Relaxed crystal structures

La2C3 (I4/mmm), relaxed in r2SCAN+rVV10:
{"group": "I4/mmm", "cell": {"a": 3.926, "c": 10.881}, "sites": [["La", "4e", 0, 0, 0.3544], ["C", "2a", 0, 0, 0], ["C", "4e", 0, 0, 0.125]]}

La2BCN (I4mm), relaxed in r2SCAN+rVV10:
{"group": "I4mm", "cell": {"a": 3.867, "c": 10.931}, "sites": [["La", "2a", 0, 0, 0.3577], ["La", "2a", 0, 0, 0.644], ["B", "2a", 0, 0, -0.0031], ["C", "2a", 0, 0, 0.1314], ["N", "2a", 0, 0, 0.868]]}

La2C3 (C2/m), relaxed in r2SCAN+rVV10:
{"group": "I2/m", "cell": {"a": 4.085, "b": 3.877, "c": 10.965, "beta": 106.03}, "sites": [["La", "4i", 0.0788, 0, 0.3584], ["C", "2a", 0, 0, 0], ["C", "4i", -0.0771, 0, 0.1121]]}

La2C3 (C2/m), relaxed in r2SCAN+rVV10:
{"group": "C2/m", "cell": {"a": 7.004, "b": 3.903, "c": 7.963, "beta": 118.93}, "sites": [["La", "4i", 0.5417, 0, 0.2876], ["C", "4i", 0.0998, 0, 0.0619], ["C", "2c", 0, 0, 0.5]]}

La2C3 (C2/m), relaxed in r2SCAN+rVV10:
{"group": "C2/m", "cell": {"a": 5.667, "b": 5.585, "c": 5.502, "beta": 105.19}, "sites": [["La", "4i", 0.6953, 0, 0.2833], ["C", "2a", 0, 0, 0], ["C", "4i", 0.1733, 0, 0.2224]]}

La2BeN2 (I4/mmm), relaxed in PBE:
{"group": "I4/mmm", "cell": {"a": 3.807, "c": 11.411}, "sites": [["La", "4e", 0, 0, 0.3544], ["Be", "2a", 0, 0, 0], ["N", "4e", 0, 0, 0.1418]]}

La2BeN2 (I4/mmm), relaxed in r2SCAN+rVV10:
{"group": "I4/mmm", "cell": {"a": 3.794, "c": 11.301}, "sites": [["La", "4e", 0, 0, 0.3555], ["Be", "2a", 0, 0, 0], ["N", "4e", 0, 0, 0.1422]]}

La2BeCO (I4mm), relaxed in r2SCAN+rVV10:
{"group": "I4mm", "cell": {"a": 3.844, "c": 11.427}, "sites": [["La", "2a", 0, 0, 0.36], ["La", "2a", 0, 0, 0.6472], ["Be", "2a", 0, 0, 0.0024], ["C", "2a", 0, 0, 0.1516], ["O", "2a", 0, 0, 0.8652]]}

La2BeN2 (I4/mmm), relaxed in r2SCAN:
{"group": "I4/mmm", "cell": {"a": 3.807, "c": 11.334}, "sites": [["La", "4e", 0, 0, 0.3551], ["Be", "2a", 0, 0, 0], ["N", "4e", 0, 0, 0.1419]]}
